Relaxed surfaces of Zr4BN2 (C2/m)

Miller indices refer to the conventional cell with roughly a = 11.0 Å, b = 3.3 Å, c = 5.7 Å, beta = 100.0°. A slab's termination, or an adsorbate's site, needn't be the most stable one. Unless it was free, the lattice is the bulk crystal's, which may come from another functional.

A (001) slab (2 B, 4 N and 8 Zr atoms), relaxed in r2SCAN:
14
Lattice="3.3356 0 0 -1.6678 5.5582 0 0 0 24.7505" pbc="T T F"
Zr 0 4.939 7.627
N 1.668 3.67 8.214
Zr 0 2.085 8.914
B 1.668 0.528 9.544
Zr 1.668 4.561 10.311
N 0 3.004 10.96
Zr 1.668 1.657 11.645
Zr 0 3.902 13.106
N 1.668 2.554 13.791
Zr 0 0.997 14.44
B 0 5.031 15.206
Zr 1.668 3.473 15.836
N 0 1.888 16.537
Zr 1.668 0.62 17.123

A (001) slab with H added as an adsorbate (6 B, 1 H, 12 N and 24 Zr atoms), relaxed in r2SCAN with the first 21 atoms held:
43
Lattice="-5.0033 5.5582 0 -5.0033 -5.5582 0 0 0 24.7505" pbc="T T F"
Zr -8.339 -0.62 6.377
Zr -5.003 -0.62 6.377
Zr -1.668 -0.62 6.377
N -6.671 -1.888 6.964
N -3.336 -1.888 6.964
N -5.003 3.67 6.964
Zr -5.003 -3.473 7.664
Zr -6.671 2.085 7.664
Zr -3.336 2.085 7.664
B -8.339 0.528 8.294
B -5.003 0.528 8.294
B -1.668 0.528 8.294
Zr -6.671 -0.997 9.061
Zr -3.336 -0.997 9.061
Zr -5.003 4.561 9.061
N -5.003 -2.554 9.71
N -6.671 3.004 9.71
N -3.336 3.004 9.71
Zr -8.339 1.657 10.395
Zr -5.003 1.657 10.395
Zr -1.668 1.657 10.395
Zr -8.339 -1.658 11.857
Zr -5 -1.661 11.854
Zr -1.671 -1.661 11.854
N -6.67 -3.005 12.543
N -3.335 -3.018 12.534
N -5.004 2.553 12.543
Zr -5 -4.551 13.199
Zr -6.674 1.007 13.199
Zr -3.335 0.989 13.173
B -5.009 -0.53 13.944
B -1.661 -0.53 13.944
B -8.339 -0.532 13.965
Zr -6.676 -2.097 14.587
Zr -3.335 -2.058 14.598
Zr -4.998 3.462 14.587
N -4.977 -3.65 15.309
N -6.697 1.908 15.309
N -3.335 1.882 15.27
Zr -8.339 0.642 15.879
Zr -4.979 0.594 15.858
Zr -1.691 0.594 15.858
H -3.336 -0.648 16.47
